Relaxed point defects in ZnS (R3m)

Each is one defect in a periodic cell, named by the atoms that it adds and removes. Nearby atoms may have rearranged, and its site needn't be the most stable one. Unless it was free, the lattice is the bulk crystal's, which may come from another functional.

One interstitial Ag atom (AgS60Zn60), relaxed in r2SCAN with the lattice free:
121
Lattice="5.7295 3.3079 0 -5.7295 3.3079 0 0 -2.2046 62.5216" pbc="T T T"
S 0.002 -0.007 2.202
S -1.903 3.31 2.202
S 1.907 3.31 2.202
Zn -1.908 1.102 2.963
Zn 1.912 1.102 2.963
Zn 0.002 4.41 2.999
S -1.908 1.102 5.304
S 1.912 1.102 5.304
S 0.002 4.41 5.352
Zn 0.002 0.02 6.085
Zn -1.926 3.297 6.085
Zn 1.93 3.297 6.085
S 0.002 0.047 8.436
S -1.95 3.283 8.435
S 1.954 3.283 8.435
Zn -3.807 2.211 9.253
Zn 0.002 2.191 9.25
Zn 3.811 2.211 9.253
Ag 0.002 4.407 10.606
S 0.002 2.106 11.828
S -3.733 2.252 11.828
S 3.737 2.252 11.828
Zn 0.002 -0.057 12.679
Zn -1.86 3.334 12.679
Zn 1.864 3.334 12.679
S 0.002 -0.017 15.001
S -1.895 3.314 15.001
S 1.899 3.314 15.001
Zn -1.908 1.101 15.766
Zn 1.912 1.101 15.766
Zn 0.002 4.409 15.815
S -1.908 1.101 18.102
S 1.912 1.101 18.102
S 0.002 4.409 18.135
Zn -3.812 2.207 18.892
Zn 0.002 2.197 18.892
Zn 3.816 2.207 18.892
S -3.816 2.206 21.222
S 0.002 2.202 21.222
S 3.82 2.206 21.222
Zn 0.002 -0.002 21.999
Zn -1.907 3.308 21.999
Zn 1.911 3.308 21.999
S 0.002 -0.001 24.33
S -1.907 3.307 24.33
S 1.911 3.307 24.33
Zn -1.908 1.102 25.105
Zn 1.912 1.102 25.105
Zn 0.002 4.41 25.107
S -1.908 1.102 27.437
S 1.912 1.102 27.437
S 0.002 4.41 27.438
Zn -3.818 2.205 28.213
Zn 0.002 2.204 28.213
Zn 3.821 2.205 28.213
S -3.818 2.205 30.545
S 0.002 2.205 30.545
S 3.822 2.205 30.545
Zn 0.002 -0.001 31.32
Zn -1.908 3.307 31.32
Zn 1.912 3.307 31.32
S 0.002 -0.001 33.652
S -1.908 3.307 33.652
S 1.912 3.307 33.652
Zn -1.908 1.102 34.427
Zn 1.912 1.102 34.427
Zn 0.002 4.41 34.427
S -1.908 1.102 36.76
S 1.912 1.102 36.76
S 0.002 4.41 36.76
Zn -3.818 2.205 37.533
Zn 0.002 2.205 37.533
Zn 3.822 2.205 37.533
S -3.818 2.205 39.867
S 0.002 2.205 39.867
S 3.822 2.205 39.867
Zn 0.002 0 40.64
Zn -1.908 3.308 40.64
Zn 1.912 3.308 40.64
S 0.002 0 42.974
S -1.908 3.308 42.974
S 1.912 3.308 42.974
Zn -1.908 1.102 43.747
Zn 1.912 1.102 43.747
Zn 0.002 4.41 43.747
S -1.908 1.102 46.082
S 1.912 1.102 46.082
S 0.002 4.41 46.082
Zn -3.818 2.205 46.853
Zn 0.002 2.205 46.853
Zn 3.822 2.205 46.853
S -3.818 2.205 49.189
S 0.002 2.205 49.189
S 3.822 2.205 49.189
Zn 0.002 0 49.959
Zn -1.908 3.308 49.96
Zn 1.912 3.308 49.96
S 0.002 0 52.296
S -1.908 3.308 52.296
S 1.912 3.308 52.296
Zn -1.908 1.102 53.066
Zn 1.912 1.102 53.066
Zn 0.002 4.41 53.066
S -1.908 1.103 55.402
S 1.912 1.103 55.402
S 0.002 4.41 55.403
Zn -3.818 2.205 56.172
Zn 0.002 2.205 56.173
Zn 3.822 2.205 56.172
S -3.818 2.205 58.509
S 0.002 2.205 58.51
S 3.822 2.205 58.509
Zn 0.002 -0.001 59.279
Zn -1.908 3.308 59.279
Zn 1.912 3.308 59.279
S 0.002 -0.002 61.616
S -1.91 3.309 61.616
S 1.914 3.309 61.616
Zn -1.905 1.104 62.385
Zn 1.909 1.104 62.385
Zn 0.002 4.407 62.385

One Zn vacancy (S140Zn139, net moment 0.9 μB), relaxed in r2SCAN:
279
Lattice="9.5266 3.3001 0 1.9053 9.9003 0 1.9053 1.1 62.2594" pbc="T T T"
S 1.905 3.3 2.32
S 5.716 3.3 2.32
S 3.81 6.6 2.32
S 7.621 6.6 2.32
S 5.716 9.9 2.32
S 9.526 9.9 2.32
S 11.432 13.2 2.32
Zn 1.905 1.1 3.105
Zn 3.81 4.4 3.105
Zn 7.621 4.4 3.105
Zn 1.905 7.7 3.105
Zn 5.716 7.7 3.105
Zn 9.526 7.7 3.105
Zn 7.621 11 3.105
S 1.905 1.1 5.444
S 3.81 4.4 5.444
S 7.621 4.4 5.444
S 1.905 7.7 5.444
S 5.716 7.7 5.444
S 9.526 7.7 5.444
S 7.621 11 5.444
Zn 1.905 3.3 6.226
Zn 5.716 3.3 6.226
Zn 3.81 6.6 6.226
Zn 7.621 6.6 6.226
Zn 5.716 9.9 6.226
Zn 9.526 9.9 6.226
Zn 11.432 13.2 6.226
S 1.905 3.3 8.56
S 5.716 3.3 8.56
S 3.81 6.6 8.56
S 7.621 6.6 8.56
S 5.716 9.9 8.56
S 9.526 9.9 8.56
S 11.432 13.201 8.56
Zn 3.81 2.2 9.345
Zn 1.905 5.5 9.345
Zn 5.716 5.5 9.345
Zn 9.526 5.5 9.345
Zn 3.81 8.8 9.345
Zn 7.621 8.8 9.345
Zn 9.526 12.1 9.345
S 3.81 2.2 11.684
S 1.905 5.5 11.684
S 5.716 5.5 11.684
S 9.526 5.5 11.684
S 3.81 8.8 11.684
S 7.621 8.8 11.684
S 9.526 12.101 11.684
Zn 1.905 3.3 12.466
Zn 5.716 3.3 12.466
Zn 3.81 6.6 12.466
Zn 7.621 6.6 12.466
Zn 5.716 9.9 12.466
Zn 9.526 9.9 12.466
Zn 11.432 13.201 12.466
S 1.905 3.3 14.8
S 5.716 3.3 14.8
S 3.81 6.6 14.8
S 7.621 6.6 14.8
S 5.716 9.9 14.8
S 9.526 9.9 14.8
S 11.432 13.201 14.8
Zn 1.905 1.1 15.581
Zn 3.81 4.4 15.581
Zn 7.621 4.4 15.581
Zn 1.905 7.7 15.581
Zn 5.716 7.7 15.581
Zn 9.526 7.7 15.581
Zn 7.621 11.001 15.581
S 1.905 1.1 17.915
S 3.81 4.4 17.915
S 7.621 4.4 17.915
S 5.716 7.7 17.915
S 9.526 7.7 17.915
S 7.621 11.001 17.915
S 11.432 11 17.915
Zn 3.81 2.2 18.696
Zn 1.905 5.5 18.697
Zn 5.716 5.5 18.696
Zn 9.526 5.5 18.696
Zn 3.81 8.8 18.696
Zn 7.621 8.801 18.697
Zn 9.526 12.1 18.696
S 3.81 2.2 21.031
S 1.905 5.5 21.031
S 5.715 5.5 21.031
S 9.526 5.5 21.031
S 3.81 8.801 21.031
S 7.621 8.801 21.031
S 9.526 12.101 21.031
Zn 1.905 3.3 21.812
Zn 5.716 3.3 21.812
Zn 3.81 6.6 21.812
Zn 7.621 6.6 21.812
Zn 5.716 9.9 21.812
Zn 9.526 9.9 21.812
Zn 11.431 13.201 21.812
S 1.905 3.3 24.146
S 5.716 3.3 24.146
S 3.81 6.6 24.146
S 7.621 6.6 24.146
S 5.716 9.9 24.146
S 9.527 9.901 24.146
S 11.431 13.201 24.146
Zn 1.905 1.1 24.927
Zn 3.81 4.4 24.927
Zn 7.621 4.4 24.928
Zn 5.716 7.7 24.928
Zn 9.527 7.7 24.927
Zn 7.621 11 24.928
Zn 11.432 11.001 24.928
S 1.906 1.1 27.26
S 3.81 4.4 27.26
S 7.621 4.4 27.261
S 5.716 7.7 27.261
S 9.527 7.7 27.26
S 7.622 11 27.261
S 11.433 11.001 27.261
Zn 3.811 2.2 28.043
Zn 1.905 5.501 28.043
Zn 5.715 5.5 28.044
Zn 9.527 5.5 28.043
Zn 3.812 8.802 28.044
Zn 7.622 8.799 28.044
Zn 9.527 12.1 28.043
S 3.812 2.2 30.374
S 1.905 5.501 30.374
S 5.713 5.5 30.376
S 9.527 5.499 30.374
S 3.812 8.803 30.376
S 7.623 8.798 30.376
S 9.527 12.1 30.375
Zn 1.906 3.3 31.159
Zn 5.718 3.299 31.165
Zn 3.807 6.603 31.161
Zn 7.621 6.596 31.161
Zn 5.721 9.902 31.161
Zn 9.527 9.902 31.165
Zn 11.431 13.199 31.165
S 1.906 3.3 33.487
S 5.722 3.297 33.49
S 3.804 6.605 33.489
S 7.621 6.592 33.489
S 5.724 9.904 33.49
S 9.526 9.907 33.49
S 11.427 13.197 33.49
Zn 1.902 1.093 34.268
Zn 3.819 4.401 34.268
Zn 7.623 4.392 34.332
Zn 5.716 7.7 34.266
Zn 9.523 7.707 34.268
Zn 7.628 11.005 34.333
Zn 11.425 11.003 34.332
S 1.904 1.097 36.594
S 7.626 4.338 36.617
S 3.814 4.4 36.594
S 5.716 7.7 36.593
S 9.525 7.703 36.594
S 7.674 11.035 36.618
S 11.376 11.028 36.617
Zn 3.857 2.169 37.335
Zn 5.771 5.47 37.333
Zn 9.477 5.475 37.335
Zn 3.756 8.768 37.333
Zn 7.62 8.864 37.333
Zn 11.435 8.857 37.335
S 3.811 2.203 39.68
S 5.712 5.499 39.679
S 9.529 5.499 39.68
S 3.812 8.804 39.679
S 7.625 8.797 39.679
S 11.43 8.799 39.68
S 9.527 12.1 39.652
Zn 1.906 3.3 40.444
Zn 5.751 3.281 40.417
Zn 3.807 6.604 40.443
Zn 7.621 6.595 40.443
Zn 5.721 9.902 40.443
Zn 9.526 9.94 40.417
Zn 11.398 13.18 40.417
S 1.906 3.3 42.785
S 5.716 3.3 42.774
S 3.81 6.601 42.785
S 7.621 6.599 42.785
S 5.718 9.9 42.785
S 9.527 9.9 42.774
S 11.432 13.2 42.775
Zn 7.626 11.003 43.55
Zn 1.906 1.099 43.551
Zn 3.812 4.401 43.551
Zn 7.622 4.395 43.55
Zn 5.716 7.7 43.557
Zn 9.526 7.7 43.551
Zn 11.428 11.002 43.55
S 1.904 1.099 45.891
S 3.813 4.399 45.891
S 7.621 4.399 45.89
S 5.716 7.7 45.896
S 9.527 7.702 45.891
S 7.622 11 45.89
S 11.431 11.001 45.89
Zn 3.811 2.2 46.666
Zn 5.717 5.5 46.669
Zn 9.526 5.5 46.666
Zn 3.81 8.8 46.669
Zn 7.621 8.801 46.669
Zn 11.433 8.8 46.666
Zn 9.527 12.1 46.669
S 3.811 2.199 49.004
S 5.717 5.5 49.006
S 9.526 5.501 49.004
S 3.81 8.8 49.006
S 7.622 8.801 49.006
S 11.433 8.8 49.004
S 9.527 12.1 49.005
Zn 5.716 3.3 49.783
Zn 3.811 6.6 49.783
Zn 7.621 6.601 49.784
Zn 11.432 6.6 49.782
Zn 5.716 9.9 49.783
Zn 9.527 9.9 49.783
Zn 11.432 13.201 49.783
S 5.716 3.3 52.119
S 3.811 6.6 52.119
S 7.622 6.6 52.12
S 11.432 6.6 52.118
S 5.716 9.9 52.119
S 9.527 9.9 52.119
S 11.432 13.201 52.119
Zn 1.906 1.1 52.898
Zn 3.811 4.4 52.898
Zn 7.621 4.4 52.899
Zn 5.716 7.7 52.899
Zn 9.527 7.7 52.898
Zn 7.622 11 52.899
Zn 11.432 11 52.899
S 1.905 1.1 55.234
S 3.811 4.4 55.234
S 7.621 4.4 55.234
S 5.716 7.7 55.234
S 9.527 7.7 55.234
S 7.621 11 55.234
S 11.432 11 55.234
Zn 3.811 2.2 56.014
Zn 5.716 5.5 56.014
Zn 9.527 5.5 56.014
Zn 3.811 8.8 56.014
Zn 7.621 8.8 56.014
Zn 11.432 8.8 56.014
Zn 9.527 12.1 56.014
S 3.811 2.2 58.349
S 5.716 5.5 58.349
S 9.526 5.5 58.349
S 3.81 8.8 58.349
S 7.621 8.8 58.349
S 11.432 8.8 58.349
S 9.526 12.1 58.349
Zn 5.716 3.3 59.129
Zn 3.811 6.6 59.129
Zn 7.621 6.6 59.129
Zn 11.432 6.6 59.129
Zn 5.716 9.9 59.129
Zn 9.527 9.9 59.129
Zn 11.432 13.201 59.129
S 5.716 3.3 61.465
S 3.81 6.6 61.465
S 7.621 6.6 61.465
S 11.432 6.6 61.465
S 5.716 9.9 61.465
S 9.526 9.9 61.465
S 11.432 13.201 61.464
Zn 1.905 1.1 62.245
Zn 3.81 4.4 62.245
Zn 7.621 4.4 62.245
Zn 5.716 7.7 62.245
Zn 9.526 7.7 62.245
Zn 7.621 11 62.245
Zn 11.432 11.001 62.244
